Relaxed point defects in Ca14Ti13O39H2 (Pm)

Each is one defect in a periodic cell, named by the atoms that it adds and removes. Nearby atoms may have rearranged, and its site needn't be the most stable one. Unless it was free, the lattice is the bulk crystal's, which may come from another functional.

One Ti vacancy (Ca56H8O156Ti51), relaxed in r2SCAN:
271
Lattice="-0.0115 0 10.896 -10.7379 0 -16.3383 0 -26.8646 0" pbc="T T T"
O -10.611 -13.461 -15.828
O -10.403 -19.209 -13.78
O -10.399 -7.651 -13.793
O -10.364 -0.01 -13.725
H -9.065 -13.441 -13.525
O -9.648 -17.124 -12.265
O -9.663 -9.732 -12.281
O -9.662 -5.445 -12.259
O -9.657 -2.227 -12.261
O -9.659 -24.66 -12.25
O -9.662 -21.431 -12.247
O -7.718 -15.489 -11.305
O -7.809 -11.402 -11.302
O -7.698 -23.074 -11.198
O -7.689 -3.818 -11.224
Ti -8.122 -24.936 -11.079
Ti -8.142 -21.103 -11.082
Ti -8.091 -17.234 -11.068
Ti -8.124 -9.636 -11.089
Ti -8.135 -5.742 -11.089
Ti -8.129 -1.917 -11.093
O -8.489 -7.61 -10.981
O -8.511 -0.014 -10.999
O -8.523 -19.276 -10.933
O -10.565 -13.452 -10.344
O -9.232 -24.662 -9.521
O -9.235 -21.481 -9.509
O -9.251 -16.947 -9.526
O -9.245 -9.886 -9.535
O -9.222 -5.408 -9.525
O -9.23 -2.226 -9.533
Ca -8.051 -19.258 -8.575
H -7.366 -13.437 -8.583
Ca -8.061 -7.614 -8.598
Ca -8.072 0.001 -8.597
O -5.828 -23.054 -8.477
O -5.766 -15.296 -8.459
O -5.829 -3.826 -8.486
O -10.366 -19.218 -8.28
O -5.776 -11.588 -8.304
O -10.377 -7.646 -8.318
O -10.379 -0.01 -8.282
Ca -8.162 -23.06 -8.137
Ca -8.102 -15.484 -8.103
Ca -8.139 -11.399 -8.132
Ca -8.164 -3.805 -8.141
H -9.477 -13.446 -7.701
O -6.981 -17.613 -7.27
O -6.97 -9.272 -7.282
O -6.965 -25.277 -7.241
O -6.962 -20.845 -7.228
O -6.961 -6.043 -7.249
O -6.968 -1.609 -7.249
O -9.67 -24.663 -6.806
O -9.671 -21.457 -6.802
O -9.621 -17.014 -6.837
O -9.66 -9.8 -6.844
O -9.668 -5.43 -6.811
O -9.664 -2.226 -6.815
Ca -5.463 -7.618 -5.902
Ca -5.469 0.001 -5.875
O -7.704 -23.076 -5.766
Ca -5.463 -19.243 -5.846
O -7.612 -15.448 -5.758
O -7.759 -11.42 -5.801
O -7.696 -3.818 -5.773
Ti -8.12 -9.648 -5.658
Ti -8.123 -24.933 -5.628
Ti -8.152 -21.097 -5.642
Ti -8.064 -17.183 -5.621
Ca -5.484 -11.32 -5.61
Ti -8.143 -5.748 -5.641
Ti -8.136 -1.918 -5.642
O -8.518 -0.016 -5.561
O -8.526 -19.265 -5.545
O -8.51 -7.616 -5.548
Ca -5.393 -3.808 -5.451
Ca -5.397 -23.044 -5.43
Ca -5.353 -15.388 -5.278
H -3.719 -13.206 -5.088
O -4.634 -13.265 -4.774
O -6.545 -25.283 -4.51
O -6.542 -20.872 -4.509
O -6.557 -17.651 -4.49
O -6.531 -9.311 -4.538
O -6.531 -6.033 -4.523
O -6.539 -1.614 -4.519
O -9.231 -24.659 -4.074
O -3.849 -24.668 -4.08
O -9.228 -21.461 -4.062
O -3.849 -21.484 -4.083
O -3.861 -17.086 -4.05
O -9.257 -16.949 -4.083
O -9.257 -9.875 -4.093
O -3.906 -9.896 -4.119
O -9.225 -5.414 -4.074
O -3.846 -5.412 -4.081
O -9.236 -2.224 -4.086
O -3.857 -2.225 -4.09
H -5.384 -12.352 -3.261
Ca -2.702 -26.861 -3.154
Ca -8.074 -19.273 -3.157
Ca -8.084 -7.611 -3.158
Ca -2.684 -7.598 -3.167
Ca -8.072 0.002 -3.156
Ca -2.709 -19.225 -3.141
O -5.833 -23.084 -3.031
H -2.113 -13.425 -3.013
Ti -5.407 -9.431 -2.967
O -5.841 -3.826 -3.043
Ti -5.463 -24.937 -2.919
Ti -5.441 -21.117 -2.932
Ti -5.479 -17.31 -2.891
O -5.767 -15.497 -2.878
O -5.004 -7.641 -2.889
Ti -5.473 -5.662 -2.943
Ti -5.442 -1.861 -2.935
O -5.006 -19.309 -2.846
O -5.807 -11.605 -2.794
Ca -2.717 -11.288 -2.751
O -5.003 -0.018 -2.834
Ca -2.808 -23.062 -2.681
Ca -8.161 -23.045 -2.685
Ca -2.76 -15.567 -2.729
Ca -8.073 -15.526 -2.686
Ca -8.129 -11.33 -2.71
Ca -8.175 -3.801 -2.696
Ca -2.8 -3.805 -2.695
O -6.973 -25.284 -1.786
O -1.596 -25.279 -1.794
O -6.98 -20.865 -1.777
O -1.594 -20.829 -1.791
O -6.995 -17.716 -1.784
O -1.565 -17.604 -1.791
O -6.96 -9.276 -1.843
O -1.583 -9.249 -1.839
O -6.965 -6.047 -1.804
O -1.588 -6.042 -1.802
O -6.975 -1.607 -1.8
O -1.597 -1.607 -1.803
O -4.291 -24.666 -1.352
O -4.288 -9.761 -1.408
O -4.296 -5.442 -1.363
O -4.29 -2.229 -1.366
O -4.282 -21.475 -1.341
O -4.319 -17.197 -1.324
Ca -5.476 -26.859 -0.431
Ca -5.46 -19.25 -0.43
O -2.493 -15.463 -0.427
O -2.401 -11.411 -0.45
Ca -5.463 -7.611 -0.437
O -2.311 -23.074 -0.31
O -2.325 -3.818 -0.325
Ti -2.755 -24.942 -0.184
Ti -2.772 -21.124 -0.19
Ti -2.783 -17.23 -0.162
Ca -0.2 -15.583 -0.237
Ca -5.538 -11.312 -0.248
Ti -2.77 -9.664 -0.199
Ti -2.77 -5.751 -0.196
Ti -2.764 -1.923 -0.198
O -3.101 -19.273 -0.054
Ca -5.462 -15.552 -0.145
O -3.118 -7.621 -0.081
O -3.141 -0.013 -0.109
Ca -5.402 -23.054 0.013
Ca -0.008 -23.062 0.012
Ca -5.396 -3.81 0.003
Ca -0.02 -3.809 -0.002
O -5.11 -13.395 0.523
O -6.547 -25.27 0.942
O -1.165 -25.276 0.939
O -1.147 -20.868 0.934
O -6.524 -17.575 0.94
O -1.147 -17.483 0.935
O -1.152 -9.379 0.912
O -6.522 -9.336 0.898
O -6.533 -6.024 0.926
O -1.155 -6.02 0.921
O -6.542 -1.613 0.931
O -1.164 -1.612 0.929
O -6.536 -20.844 0.953
O -3.859 -24.662 1.371
O -3.857 -21.46 1.386
O -3.848 -17.006 1.423
O -3.881 -9.922 1.352
O -3.853 -5.42 1.372
O -3.862 -2.222 1.361
Ti -5.58 -13.432 2.19
Ti -0.129 -13.447 2.215
Ca -2.704 -19.242 2.329
H -1.945 -13.436 2.296
Ca -2.715 -7.615 2.3
Ca -2.708 -0.001 2.295
O -0.466 -23.058 2.418
O -0.469 -3.823 2.406
Ti -5.458 -24.966 2.529
Ti -0.078 -24.98 2.525
Ti -5.454 -21.164 2.521
Ti -0.093 -21.19 2.506
Ti -0.019 -17.376 2.514
Ti -5.429 -9.507 2.49
Ti -0.036 -9.471 2.492
Ti -5.469 -5.687 2.505
Ti -0.098 -5.674 2.501
Ti -5.454 -1.881 2.514
Ti -0.077 -1.881 2.511
O -5.016 -19.212 2.633
Ti -5.429 -17.354 2.555
O -5.032 -7.668 2.563
O -5.01 -0.008 2.617
O -0.324 -15.24 2.722
O -0.292 -11.625 2.664
Ca -2.807 -3.807 2.749
Ca -2.805 -23.062 2.76
Ca -2.742 -15.474 2.819
Ca -2.72 -11.399 2.751
H -4.083 -13.456 3.227
O -1.608 -17.566 3.64
O -1.607 -9.277 3.604
O -1.595 -6.044 3.643
O -1.599 -1.605 3.645
O -1.597 -25.28 3.651
O -1.591 -20.838 3.654
O -4.296 -9.803 4.046
O -4.297 -24.653 4.092
O -4.293 -21.455 4.094
O -4.352 -16.998 4.126
O -4.301 -5.444 4.082
O -4.295 -2.225 4.08
Ca -0.108 -19.251 5.009
Ca -0.092 -7.609 5
Ca -0.105 -0.001 5.019
O -2.313 -23.067 5.124
O -2.377 -11.415 5.073
O -2.327 -3.819 5.115
O -2.431 -15.452 5.167
Ti -2.755 -9.646 5.22
Ti -2.761 -24.938 5.266
Ti -2.774 -21.126 5.264
O -3.132 -19.263 5.327
Ti -2.779 -17.233 5.269
Ca -0.129 -15.607 5.301
Ca -0.092 -11.294 5.291
O -3.134 -7.621 5.343
Ti -2.776 -5.745 5.252
Ti -2.768 -1.921 5.251
O -3.146 -0.012 5.331
Ca -0.023 -3.811 5.446
Ca -0.01 -23.054 5.459
O -1.175 -25.272 6.384
O -1.167 -20.835 6.389
O -1.156 -17.563 6.39
O -1.165 -9.321 6.362
O -1.165 -6.034 6.375
O -1.173 -1.614 6.375
Ti -0.269 -13.442 7.672
O -0.487 -23.055 7.862
Ti -0.048 -9.46 7.944
O -0.479 -3.824 7.851
Ti -0.085 -24.973 7.973
Ti -0.095 -21.186 7.966
Ti -0.029 -17.4 7.965
O -0.447 -15.28 8.04
O -0.404 -11.582 8.006
Ti -0.094 -5.675 7.957
Ti -0.081 -1.884 7.959
Ca -0.125 -19.238 10.485
Ca -0.115 -7.625 10.462
Ca -0.111 -0.002 10.462
Ca -0.145 -11.313 10.687
